Relaxed structures from a DFT study of As on P's site at the Ga core of the Lomer edge dislocation in GaP (F-43m)

They can include metastable forms and reference structures, such as a clean host or a free molecule. Learned potentials proposed many of the starting structures, and made any amorphous part.

The defect in the dipole's cell (AsGa280P279), relaxed in r2SCAN:
560
Lattice="19.1433 -19.3605 -1.9294 19.1434 19.3605 1.9258 0 0 15.4207" pbc="T T T"
Ga 19.169 -17.302 -0.002
P 17.365 -15.869 -0.002
P 21.184 -15.921 -0.002
Ga 19.656 -11.773 -0.002
Ga 23.493 -11.806 -0.002
Ga 15.908 -11.67 -0.001
Ga 12.146 -11.506 -0.001
P 25.491 -10.456 -0.003
P 21.593 -10.39 -0.002
P 10.207 -10.255 -0.001
P 14.077 -10.261 -0.001
P 17.82 -10.338 -0.002
Ga 8.294 -6.415 -0.001
Ga 12.118 -6.414 -0.001
Ga 15.873 -6.312 -0.002
Ga 19.594 -6.224 -0.002
Ga 23.45 -6.209 -0.003
Ga 27.379 -6.126 -0.003
Ga 31.323 -6.126 -0.003
P 10.205 -5.16 -0.001
P 6.457 -5.026 -0.001
P 13.956 -5.026 -0.001
P 17.66 -4.844 -0.002
P 21.469 -4.829 -0.002
P 25.355 -4.771 -0.003
P 33.347 -4.771 -0.003
P 29.351 -4.656 -0.003
Ga 8.975 -1.208 -0.001
Ga 11.386 -1.232 -0.001
Ga 5.323 -0.792 0
Ga 15.147 -0.826 -0.001
Ga 1.469 -0.715 0
Ga 18.958 -0.715 -0.002
Ga 22.835 -0.671 -0.002
Ga 35.871 -0.67 -0.003
Ga 26.783 -0.576 -0.003
Ga 31.921 -0.575 -0.003
P 18.788 -18.648 1.926
Ga 21.396 -14.554 1.925
Ga 17.583 -14.508 1.926
P 23.405 -13.202 1.925
P 19.543 -13.14 1.926
P 15.836 -12.995 1.926
Ga 10.207 -8.964 1.927
Ga 14.068 -8.968 1.926
Ga 17.824 -8.998 1.926
Ga 21.598 -9 1.925
Ga 25.484 -9.025 1.925
Ga 29.35 -9.033 1.925
P 8.271 -7.705 1.927
P 12.141 -7.704 1.926
P 15.947 -7.626 1.926
P 19.691 -7.593 1.926
P 23.53 -7.613 1.925
P 27.417 -7.563 1.925
Ga 10.203 -3.889 1.933
Ga 6.571 -3.722 1.93
Ga 13.838 -3.72 1.927
Ga 17.473 -3.493 1.931
Ga 21.287 -3.454 1.926
Ga 25.223 -3.373 1.925
Ga 33.479 -3.373 1.925
Ga 29.351 -3.224 1.925
P 8.444 -2.437 1.933
P 11.96 -2.439 1.933
P 4.917 -2.129 1.927
P 15.507 -2.142 1.937
P 19.287 -2.067 1.926
P 23.145 -2.034 1.926
P 35.557 -2.033 1.924
P 27.152 -1.928 1.925
P 31.55 -1.928 1.925
Ga 7.855 1.831 1.929
Ga 3.885 2.012 1.927
Ga 16.527 2.012 1.927
Ga 20.388 2.058 1.926
Ga 24.174 2.118 1.925
Ga 34.527 2.119 1.924
Ga 27.7 2.575 1.925
Ga 31.001 2.574 1.925
P 10.199 3.001 1.937
P 5.988 3.33 1.927
P 14.426 3.343 1.937
P 18.372 3.44 1.926
P 22.192 3.492 1.926
P 25.757 3.771 1.925
P 32.944 3.771 1.925
P 29.351 4.121 1.925
Ga 8.268 7.418 1.927
Ga 12.146 7.418 1.928
Ga 16.066 7.556 1.926
Ga 19.902 7.588 1.926
Ga 23.649 7.69 1.925
Ga 27.412 7.854 1.925
P 10.207 8.884 1.927
P 14.066 8.905 1.927
P 17.965 8.972 1.926
P 21.737 9.023 1.925
P 25.48 9.099 1.925
Ga 23.685 13.049 1.925
Ga 19.966 13.139 1.926
Ga 16.109 13.152 1.926
P 18.089 14.533 1.926
P 21.9 14.52 1.926
Ga 12.535 1.875 1.978
Ga 19.17 -17.302 3.853
P 17.365 -15.869 3.853
P 21.184 -15.921 3.853
Ga 19.656 -11.773 3.853
Ga 23.492 -11.806 3.853
Ga 15.908 -11.671 3.854
Ga 12.146 -11.506 3.854
P 25.49 -10.455 3.853
P 21.593 -10.39 3.853
P 10.207 -10.255 3.854
P 14.077 -10.261 3.854
P 17.82 -10.338 3.854
Ga 8.291 -6.419 3.857
Ga 12.119 -6.416 3.855
Ga 15.872 -6.312 3.855
Ga 19.595 -6.226 3.855
Ga 23.45 -6.209 3.853
Ga 27.379 -6.126 3.853
Ga 31.323 -6.126 3.852
P 10.204 -5.167 3.859
P 6.456 -5.028 3.857
P 13.955 -5.027 3.855
P 17.661 -4.846 3.857
P 21.469 -4.828 3.853
P 25.355 -4.771 3.853
P 33.347 -4.771 3.852
P 29.351 -4.656 3.852
Ga 8.994 -1.191 3.854
Ga 11.416 -1.188 3.853
Ga 5.324 -0.792 3.855
Ga 15.09 -0.789 3.855
Ga 1.469 -0.715 3.855
Ga 18.945 -0.716 3.853
Ga 22.83 -0.67 3.853
Ga 35.872 -0.67 3.852
Ga 26.781 -0.576 3.853
Ga 31.92 -0.575 3.852
P 7.425 0.514 3.856
P 12.985 0.518 3.868
P 3.519 0.665 3.855
P 16.895 0.666 3.854
P 20.769 0.712 3.853
P 24.656 0.785 3.853
P 34.045 0.785 3.852
P 28.23 1.294 3.852
P 30.471 1.294 3.852
Ga 10.202 4.463 3.862
Ga 6.15 4.714 3.855
Ga 14.269 4.725 3.86
Ga 18.162 4.808 3.854
Ga 21.975 4.852 3.853
Ga 25.659 5.093 3.853
Ga 33.042 5.093 3.852
Ga 29.351 5.367 3.852
P 8.243 5.976 3.857
P 12.168 5.974 3.857
P 16.156 6.166 3.858
P 20.015 6.22 3.854
P 23.721 6.365 3.853
P 27.417 6.572 3.853
P 31.284 6.572 3.852
Ga 14.074 10.336 3.854
Ga 17.96 10.362 3.854
Ga 21.734 10.363 3.853
Ga 25.489 10.392 3.853
P 16.028 11.748 3.854
P 23.61 11.734 3.853
P 12.141 11.798 3.854
P 19.868 11.77 3.853
Ga 18.273 15.908 3.853
Ga 22.092 15.877 3.853
P 20.273 17.296 3.853
P 18.788 -18.648 5.781
Ga 21.396 -14.554 5.781
Ga 17.583 -14.509 5.781
P 23.406 -13.203 5.78
P 19.543 -13.141 5.781
P 15.836 -12.996 5.781
Ga 10.207 -8.965 5.782
Ga 14.068 -8.969 5.782
Ga 17.823 -8.998 5.782
Ga 21.598 -9 5.781
Ga 25.483 -9.023 5.78
Ga 29.35 -9.032 5.78
P 8.271 -7.708 5.784
P 12.141 -7.706 5.783
P 15.947 -7.627 5.782
P 19.691 -7.593 5.782
P 23.529 -7.612 5.78
P 27.417 -7.562 5.78
Ga 10.206 -3.881 5.782
Ga 6.576 -3.717 5.782
Ga 13.836 -3.716 5.781
Ga 17.464 -3.484 5.781
Ga 21.284 -3.453 5.781
Ga 25.222 -3.372 5.78
Ga 33.479 -3.372 5.78
Ga 29.351 -3.224 5.78
P 8.45 -2.428 5.782
P 11.962 -2.428 5.781
P 4.918 -2.129 5.783
P 15.495 -2.129 5.781
P 19.283 -2.065 5.781
P 23.143 -2.033 5.781
P 35.558 -2.033 5.779
P 27.151 -1.928 5.78
P 31.55 -1.928 5.78
Ga 7.859 1.833 5.783
Ga 12.555 1.833 5.79
Ga 3.886 2.012 5.783
Ga 16.527 2.014 5.782
Ga 20.388 2.058 5.781
Ga 24.174 2.118 5.781
Ga 34.527 2.119 5.779
Ga 27.7 2.575 5.78
Ga 31 2.574 5.78
P 10.206 2.988 5.783
P 5.989 3.33 5.782
P 14.424 3.333 5.782
P 18.373 3.44 5.781
P 22.192 3.491 5.781
P 25.757 3.77 5.78
P 32.944 3.77 5.78
P 29.35 4.12 5.78
Ga 8.266 7.42 5.784
Ga 12.146 7.419 5.783
Ga 16.068 7.56 5.784
Ga 19.902 7.588 5.781
Ga 23.649 7.69 5.78
Ga 27.412 7.854 5.78
P 10.207 8.884 5.783
P 14.067 8.906 5.782
P 17.967 8.975 5.783
P 21.737 9.023 5.781
P 25.48 9.099 5.78
Ga 23.684 13.048 5.782
Ga 19.966 13.139 5.781
Ga 16.109 13.152 5.781
P 18.089 14.534 5.781
P 21.9 14.52 5.781
Ga 19.169 -17.302 7.709
P 17.365 -15.869 7.708
P 21.184 -15.921 7.708
Ga 19.656 -11.773 7.708
Ga 23.493 -11.807 7.708
Ga 15.908 -11.672 7.709
Ga 12.146 -11.507 7.709
P 25.49 -10.455 7.707
P 21.593 -10.391 7.708
P 10.207 -10.256 7.709
P 14.077 -10.263 7.709
P 17.82 -10.339 7.709
Ga 8.294 -6.415 7.71
Ga 12.119 -6.414 7.709
Ga 15.87 -6.311 7.709
Ga 19.592 -6.223 7.708
Ga 23.449 -6.209 7.708
Ga 27.378 -6.126 7.708
Ga 31.323 -6.126 7.708
P 10.206 -5.161 7.709
P 6.459 -5.025 7.71
P 13.954 -5.024 7.709
P 17.657 -4.841 7.708
P 21.468 -4.828 7.708
P 25.354 -4.771 7.708
P 33.347 -4.771 7.708
P 29.351 -4.656 7.708
Ga 8.996 -1.19 7.709
Ga 11.418 -1.19 7.71
Ga 5.325 -0.791 7.71
Ga 15.089 -0.791 7.709
Ga 1.47 -0.714 7.71
Ga 18.944 -0.715 7.709
Ga 22.829 -0.67 7.708
Ga 35.872 -0.67 7.707
Ga 26.781 -0.575 7.708
Ga 31.92 -0.575 7.707
P 7.426 0.515 7.71
P 12.989 0.514 7.709
P 3.52 0.666 7.71
P 16.894 0.666 7.708
P 20.769 0.712 7.708
P 24.656 0.784 7.708
P 34.045 0.785 7.707
P 28.23 1.294 7.708
P 30.47 1.294 7.708
Ga 10.206 4.454 7.71
Ga 6.151 4.714 7.71
Ga 14.264 4.716 7.709
Ga 18.161 4.808 7.709
Ga 21.974 4.851 7.708
Ga 25.658 5.092 7.708
Ga 33.042 5.092 7.707
Ga 29.35 5.367 7.707
P 8.246 5.972 7.71
P 12.167 5.972 7.709
P 16.152 6.161 7.709
P 20.015 6.22 7.709
P 23.721 6.364 7.708
P 27.417 6.571 7.708
P 31.283 6.571 7.707
Ga 14.074 10.338 7.709
Ga 17.962 10.365 7.709
Ga 21.734 10.363 7.709
Ga 25.488 10.391 7.709
P 16.028 11.749 7.709
P 23.609 11.733 7.709
P 12.141 11.799 7.709
P 19.869 11.772 7.709
Ga 18.274 15.908 7.709
Ga 22.093 15.877 7.709
P 20.274 17.296 7.708
P 18.788 -18.648 9.636
Ga 21.396 -14.554 9.636
Ga 17.583 -14.509 9.636
P 23.405 -13.203 9.635
P 19.543 -13.141 9.636
P 15.836 -12.996 9.637
Ga 10.207 -8.965 9.636
Ga 14.068 -8.969 9.636
Ga 17.823 -8.998 9.636
Ga 21.599 -9 9.635
Ga 25.484 -9.025 9.635
Ga 29.35 -9.033 9.635
P 8.271 -7.708 9.635
P 12.141 -7.706 9.636
P 15.947 -7.627 9.635
P 19.691 -7.594 9.634
P 23.53 -7.613 9.635
P 27.417 -7.563 9.635
Ga 10.206 -3.881 9.637
Ga 6.576 -3.717 9.637
Ga 13.836 -3.716 9.637
Ga 17.464 -3.484 9.636
Ga 21.284 -3.453 9.636
Ga 25.222 -3.372 9.635
Ga 33.479 -3.372 9.635
Ga 29.351 -3.224 9.635
P 8.45 -2.428 9.636
P 11.962 -2.429 9.638
P 4.918 -2.129 9.637
P 15.495 -2.129 9.636
P 19.283 -2.065 9.636
P 23.143 -2.033 9.636
P 35.558 -2.033 9.635
P 27.151 -1.928 9.635
P 31.55 -1.928 9.635
Ga 7.859 1.833 9.637
Ga 12.555 1.833 9.629
Ga 3.886 2.012 9.638
Ga 16.527 2.014 9.636
Ga 20.388 2.058 9.636
Ga 24.174 2.118 9.636
Ga 34.527 2.119 9.634
Ga 27.7 2.575 9.635
Ga 31 2.574 9.635
P 10.206 2.988 9.636
P 5.989 3.33 9.637
P 14.424 3.333 9.636
P 18.373 3.44 9.636
P 22.192 3.491 9.636
P 25.757 3.77 9.635
P 32.944 3.77 9.635
P 29.35 4.12 9.635
Ga 8.266 7.42 9.635
Ga 12.146 7.419 9.636
Ga 16.068 7.56 9.634
Ga 19.901 7.588 9.636
Ga 23.648 7.688 9.636
Ga 27.411 7.853 9.635
P 10.207 8.884 9.636
P 14.067 8.906 9.636
P 17.967 8.975 9.636
P 21.737 9.022 9.636
P 25.479 9.097 9.636
Ga 19.966 13.14 9.637
Ga 23.686 13.05 9.636
Ga 16.109 13.152 9.637
P 18.09 14.534 9.637
P 21.901 14.52 9.636
Ga 19.169 -17.302 11.564
P 17.365 -15.869 11.564
P 21.184 -15.921 11.563
Ga 19.656 -11.773 11.563
Ga 23.493 -11.806 11.563
Ga 15.908 -11.671 11.564
Ga 12.146 -11.506 11.564
P 25.491 -10.456 11.563
P 21.593 -10.39 11.563
P 10.207 -10.255 11.564
P 14.077 -10.261 11.564
P 17.82 -10.338 11.564
Ga 8.291 -6.419 11.562
Ga 12.119 -6.416 11.563
Ga 15.872 -6.312 11.563
Ga 19.595 -6.226 11.562
Ga 23.45 -6.209 11.563
Ga 27.379 -6.126 11.563
Ga 31.323 -6.126 11.563
P 10.204 -5.167 11.56
P 6.456 -5.028 11.562
P 13.955 -5.027 11.563
P 17.661 -4.847 11.56
P 21.469 -4.829 11.563
P 25.355 -4.771 11.563
P 33.347 -4.771 11.563
P 29.351 -4.656 11.563
Ga 8.994 -1.191 11.565
Ga 11.416 -1.188 11.566
Ga 5.324 -0.792 11.565
Ga 15.09 -0.789 11.562
Ga 1.469 -0.715 11.565
Ga 18.946 -0.716 11.564
Ga 22.83 -0.67 11.563
Ga 35.871 -0.67 11.562
Ga 26.781 -0.576 11.563
Ga 31.92 -0.575 11.563
P 7.425 0.514 11.564
P 12.985 0.518 11.551
P 3.519 0.665 11.566
P 16.895 0.666 11.563
P 20.769 0.712 11.564
P 24.656 0.785 11.563
P 34.045 0.785 11.562
P 28.23 1.294 11.563
P 30.471 1.294 11.563
Ga 10.202 4.463 11.557
Ga 6.151 4.714 11.564
Ga 14.269 4.725 11.559
Ga 18.162 4.808 11.564
Ga 21.975 4.852 11.564
Ga 25.659 5.092 11.563
Ga 33.042 5.092 11.563
Ga 29.351 5.367 11.563
P 8.243 5.976 11.562
P 12.168 5.974 11.562
P 16.156 6.166 11.561
P 20.015 6.22 11.564
P 23.721 6.365 11.563
P 27.417 6.571 11.563
P 31.284 6.571 11.563
Ga 14.074 10.336 11.564
Ga 17.96 10.362 11.564
Ga 21.733 10.362 11.563
Ga 25.488 10.391 11.562
P 16.028 11.748 11.564
P 23.609 11.733 11.562
P 12.141 11.798 11.564
P 19.868 11.77 11.564
Ga 18.274 15.909 11.564
Ga 22.093 15.877 11.564
P 20.274 17.296 11.564
Ga 12.535 1.875 13.441
P 18.788 -18.648 13.491
Ga 21.396 -14.554 13.491
Ga 17.583 -14.508 13.491
P 23.406 -13.202 13.491
P 19.543 -13.14 13.491
P 15.836 -12.995 13.492
Ga 10.207 -8.964 13.492
Ga 14.068 -8.968 13.492
Ga 17.824 -8.998 13.491
Ga 21.598 -9 13.491
Ga 25.484 -9.025 13.491
Ga 29.351 -9.033 13.49
P 8.271 -7.705 13.492
P 12.141 -7.705 13.492
P 15.947 -7.626 13.491
P 19.691 -7.593 13.491
P 23.53 -7.613 13.49
P 27.417 -7.563 13.49
Ga 10.203 -3.889 13.486
Ga 6.571 -3.722 13.489
Ga 13.838 -3.72 13.491
Ga 17.473 -3.493 13.486
Ga 21.287 -3.454 13.49
Ga 25.224 -3.373 13.49
Ga 33.479 -3.373 13.49
Ga 29.351 -3.224 13.49
P 8.444 -2.437 13.486
P 11.96 -2.439 13.486
P 4.917 -2.129 13.493
P 15.507 -2.142 13.481
P 19.287 -2.067 13.491
P 23.145 -2.034 13.491
P 35.557 -2.033 13.49
P 27.153 -1.928 13.49
P 31.55 -1.928 13.49
Ga 7.856 1.83 13.49
Ga 3.885 2.012 13.493
Ga 16.527 2.012 13.49
Ga 20.388 2.058 13.491
Ga 24.174 2.118 13.491
Ga 34.527 2.119 13.49
Ga 27.7 2.575 13.49
Ga 31.001 2.574 13.49
P 10.198 3.001 13.483
P 5.989 3.33 13.492
P 14.426 3.343 13.482
P 18.372 3.44 13.491
P 22.192 3.491 13.491
P 25.757 3.77 13.491
P 32.944 3.771 13.49
P 29.351 4.121 13.49
Ga 8.268 7.418 13.492
Ga 12.146 7.418 13.491
Ga 16.066 7.556 13.492
Ga 19.902 7.588 13.492
Ga 23.649 7.69 13.491
Ga 27.412 7.854 13.491
P 10.207 8.884 13.492
P 14.066 8.905 13.492
P 17.965 8.972 13.492
P 21.737 9.023 13.491
P 25.48 9.099 13.491
Ga 23.684 13.048 13.489
Ga 19.965 13.139 13.491
Ga 16.109 13.152 13.492
P 18.089 14.533 13.492
P 21.9 14.52 13.491
P 7.425 0.514 15.42
As 12.997 0.526 15.42
P 3.519 0.665 15.421
P 16.914 0.667 15.419
P 20.779 0.713 15.419
P 24.66 0.785 15.419
P 34.045 0.785 15.417
P 28.231 1.294 15.418
P 30.471 1.294 15.418
Ga 10.208 4.458 15.42
Ga 6.151 4.714 15.42
Ga 14.261 4.714 15.419
Ga 18.16 4.807 15.419
Ga 21.974 4.852 15.419
Ga 25.658 5.093 15.418
Ga 33.042 5.093 15.418
Ga 29.35 5.367 15.418
P 8.246 5.972 15.42
P 12.167 5.973 15.42
P 16.151 6.158 15.42
P 20.014 6.22 15.419
P 23.721 6.365 15.418
P 27.417 6.572 15.418
P 31.283 6.572 15.418
Ga 14.074 10.336 15.42
Ga 17.961 10.362 15.419
Ga 21.734 10.363 15.418
Ga 25.489 10.392 15.418
P 16.028 11.748 15.42
P 23.609 11.734 15.418
P 12.141 11.797 15.42
P 19.868 11.77 15.419
Ga 18.273 15.908 15.419
Ga 22.092 15.877 15.419
P 20.273 17.296 15.419
